Relaxed structures: Im-3m W(110) on P21/m TaS3(10-1)

15 cells of W(110) on 2 of TaS3(10-1), with [3-3-1] along [010]; the film is strained by −2.2% and −3.3% in the plane and +2.3% along its normal. The learned potential PET-MAD placed the film on the substrate, for up to three pairs of terminations. DFT then relaxed up to 6 Å on each side of the interface, with the rest of the substrate held and the rest of the film rigid, and the same atoms of each slab alone.

The interface (S72Ta24W90), relaxed in r2SCAN+rVV10:
186
Lattice="-6.6955 0 0 -3.3477 -14.9459 0 0 0 43.2" pbc="T T F"
S -5.859 -5.228 6.995
S -2.512 -5.228 6.995
S -7.536 -14.736 7.711
S -4.188 -14.736 7.711
S -7.53 -11.921 7.74
S -4.182 -11.921 7.74
S -4.186 -2.62 7.822
S -0.838 -2.62 7.822
S -7.536 -9.833 8.01
S -4.188 -9.833 8.01
S -5.86 -6.788 8.356
S -2.512 -6.788 8.356
Ta -7.534 -4.973 8.86
Ta -4.186 -4.973 8.86
Ta -5.86 -1.102 8.937
Ta -2.513 -1.102 8.937
Ta -5.859 -11.06 9.427
Ta -2.511 -11.06 9.427
S -9.205 -13.534 10.125
S -5.857 -13.534 10.125
S -5.859 -3.703 10.177
S -2.511 -3.703 10.177
S -5.859 -8.752 10.552
S -2.512 -8.752 10.552
S -4.186 -1.058 10.821
S -0.838 -1.058 10.821
S -7.533 -6.124 11.184
S -4.185 -6.124 11.184
S -7.533 -11.216 11.257
S -4.185 -11.216 11.257
Ta -7.532 -13.691 11.954
Ta -4.185 -13.691 11.954
Ta -7.532 -8.725 12.43
Ta -4.185 -8.725 12.43
Ta -5.859 -4.855 12.5
Ta -2.511 -4.855 12.5
S -4.185 -3.034 12.978
S -0.837 -3.034 12.978
S -9.206 -14.909 13.369
S -5.859 -14.909 13.369
S -9.206 -12.822 13.627
S -5.859 -12.822 13.627
S -5.859 -7.202 13.557
S -2.511 -7.202 13.557
S -5.859 -10.035 13.673
S -2.511 -10.035 13.673
S -7.532 -4.583 14.352
S -4.185 -4.583 14.352
S -5.859 -1.955 15.977
S -2.511 -1.955 15.977
S -7.532 -11.449 16.656
S -4.185 -11.449 16.656
S -7.532 -8.662 16.702
S -4.185 -8.662 16.702
S -7.532 -14.282 16.772
S -4.185 -14.282 16.772
S -7.532 -6.576 16.96
S -4.185 -6.576 16.96
S -5.859 -3.504 17.351
S -2.511 -3.504 17.351
Ta -4.185 -1.683 17.829
Ta -0.837 -1.683 17.829
Ta -9.206 -12.76 17.899
Ta -5.859 -12.76 17.899
Ta -5.859 -7.793 18.374
Ta -2.511 -7.793 18.374
S -5.882 -10.276 19.017
S -5.86 -0.399 19.081
S -2.492 -0.389 19.068
S -2.561 -10.317 19.2
S -5.878 -5.568 19.674
S -2.521 -5.602 19.721
S -7.538 -12.695 19.751
S -4.178 -12.74 19.776
S -4.146 -2.845 20.038
S -0.84 -2.823 20.054
S -7.545 -8.071 20.281
S -4.207 -8.093 20.284
Ta -7.383 -10.608 20.916
Ta -4.46 -10.623 20.988
S -7.476 -14.796 21.395
Ta -5.847 -1.581 21.355
Ta -2.521 -1.556 21.376
Ta -7.516 -5.774 21.564
Ta -4.226 -5.811 21.577
S -4.103 -14.799 21.814
S -5.81 -4.062 22.314
S -5.813 -12.279 22.409
S -2.567 -4.208 22.453
S -6.025 -9.47 22.611
S -2.591 -10.424 22.75
S -2.649 -7.181 23.045
S -5.906 -6.854 23.058
S -1.093 -2.166 23.291
S -8.578 -13.368 23.42
S -4.342 -1.609 23.368
W -4.723 -10.879 24.21
W -5.861 -4.905 24.667
W -2.768 -8.881 24.82
W -1.663 -3.913 24.847
W -6.389 -12.82 24.856
W -7.669 -6.856 24.914
W -3.902 -13.812 24.969
W -8.934 -11.654 24.99
W -6.998 -9.867 25.002
W -3.445 -5.885 24.976
W -2.299 -0.905 24.972
W -8.087 -14.874 25.117
W -5.201 -7.943 25.077
W -4.081 -2.965 25.236
W -6.447 -1.901 25.158
W -4.212 -12.358 27.14
W -5.999 -14.349 27.236
W -6.652 -11.372 27.163
W -4.846 -9.425 27.214
W -7.334 -8.387 27.216
W -3.082 -7.412 27.22
W -5.546 -6.408 27.227
W -1.276 -5.421 27.179
W -0.191 -0.396 27.247
W -8.448 -13.343 27.267
W -2.42 -10.358 27.273
W -3.742 -4.454 27.316
W -6.212 -3.442 27.256
W -1.94 -2.417 27.258
W -4.396 -1.423 27.36
W -8.107 -14.861 29.545
W -3.871 -13.86 29.527
W -6.316 -12.865 29.517
W -8.773 -11.876 29.525
W -4.543 -10.885 29.516
W -6.983 -9.889 29.522
W -2.744 -8.893 29.528
W -5.204 -7.903 29.511
W -7.654 -6.905 29.515
W -3.408 -5.917 29.524
W -5.876 -4.918 29.539
W -1.625 -3.92 29.535
W -4.083 -2.92 29.55
W -6.544 -1.918 29.546
W -2.288 -0.912 29.539
W -5.981 -14.374 31.81
W -8.436 -13.378 31.81
W -4.196 -12.382 31.81
W -6.651 -11.385 31.81
W -2.41 -10.389 31.81
W -4.865 -9.392 31.81
W -7.32 -8.396 31.81
W -3.08 -7.4 31.81
W -5.535 -6.403 31.81
W -1.294 -5.407 31.81
W -3.749 -4.41 31.81
W -6.204 -3.414 31.81
W -1.964 -2.418 31.81
W -4.419 -1.421 31.81
W -0.178 -0.425 31.81
W -8.1 -14.875 34.083
W -3.86 -13.878 34.083
W -6.315 -12.882 34.083
W -8.77 -11.886 34.083
W -4.529 -10.889 34.083
W -6.984 -9.893 34.083
W -2.744 -8.896 34.083
W -5.199 -7.9 34.083
W -7.654 -6.904 34.083
W -3.414 -5.907 34.083
W -5.869 -4.911 34.083
W -1.628 -3.914 34.083
W -4.083 -2.918 34.083
W -6.538 -1.922 34.083
W -2.298 -0.925 34.083
W -5.982 -14.378 36.291
W -8.437 -13.382 36.291
W -4.196 -12.386 36.291
W -6.651 -11.389 36.291
W -2.411 -10.393 36.291
W -4.866 -9.396 36.291
W -7.321 -8.4 36.291
W -3.08 -7.404 36.291
W -5.535 -6.407 36.291
W -1.295 -5.411 36.291
W -3.75 -4.414 36.291
W -6.205 -3.418 36.291
W -1.964 -2.422 36.291
W -4.419 -1.425 36.291
W -0.179 -0.429 36.291

The strained slab of Im-3m W(110) alone (W90), relaxed in r2SCAN+rVV10:
90
Lattice="-6.6955 0 0 -3.3477 -14.9459 0 0 0 25.6" pbc="T T F"
W -8.194 -14.877 7.142
W -3.954 -13.881 7.142
W -6.409 -12.884 7.142
W -8.864 -11.888 7.142
W -4.623 -10.892 7.142
W -7.078 -9.895 7.142
W -2.838 -8.899 7.142
W -5.293 -7.902 7.142
W -7.748 -6.906 7.142
W -3.507 -5.91 7.142
W -5.962 -4.913 7.142
W -1.722 -3.917 7.142
W -4.177 -2.921 7.142
W -6.632 -1.924 7.142
W -2.391 -0.928 7.142
W -6.074 -14.379 9.37
W -8.529 -13.382 9.37
W -4.288 -12.386 9.37
W -6.743 -11.389 9.37
W -2.503 -10.393 9.37
W -4.958 -9.397 9.37
W -7.413 -8.4 9.37
W -3.172 -7.404 9.37
W -5.628 -6.407 9.37
W -1.387 -5.411 9.37
W -3.842 -4.415 9.37
W -6.297 -3.418 9.37
W -2.057 -2.422 9.37
W -4.512 -1.425 9.37
W -0.271 -0.429 9.37
W -8.194 -14.876 11.666
W -3.954 -13.88 11.666
W -6.409 -12.884 11.666
W -8.864 -11.887 11.666
W -4.623 -10.891 11.666
W -7.078 -9.895 11.666
W -2.838 -8.898 11.666
W -5.293 -7.902 11.666
W -7.748 -6.905 11.666
W -3.507 -5.909 11.666
W -5.962 -4.912 11.666
W -1.722 -3.916 11.666
W -4.177 -2.92 11.666
W -6.632 -1.923 11.666
W -2.391 -0.927 11.666
W -6.074 -14.378 13.943
W -8.529 -13.382 13.943
W -4.288 -12.385 13.943
W -6.743 -11.389 13.943
W -2.503 -10.393 13.943
W -4.958 -9.396 13.943
W -7.413 -8.4 13.943
W -3.173 -7.403 13.943
W -5.628 -6.407 13.943
W -1.387 -5.411 13.943
W -3.842 -4.414 13.943
W -6.297 -3.418 13.943
W -2.057 -2.421 13.943
W -4.512 -1.425 13.943
W -0.271 -0.429 13.943
W -8.193 -14.878 16.216
W -3.953 -13.882 16.216
W -6.408 -12.886 16.216
W -8.863 -11.889 16.216
W -4.622 -10.893 16.216
W -7.077 -9.896 16.216
W -2.837 -8.9 16.216
W -5.292 -7.904 16.216
W -7.747 -6.907 16.216
W -3.506 -5.911 16.216
W -5.961 -4.915 16.216
W -1.721 -3.918 16.216
W -4.176 -2.922 16.216
W -6.631 -1.925 16.216
W -2.39 -0.929 16.216
W -6.075 -14.382 18.425
W -8.53 -13.386 18.425
W -4.289 -12.389 18.425
W -6.744 -11.393 18.425
W -2.504 -10.396 18.425
W -4.959 -9.4 18.425
W -7.414 -8.404 18.425
W -3.173 -7.407 18.425
W -5.628 -6.411 18.425
W -1.388 -5.415 18.425
W -3.843 -4.418 18.425
W -6.298 -3.422 18.425
W -2.057 -2.425 18.425
W -4.512 -1.429 18.425
W -0.272 -0.433 18.425
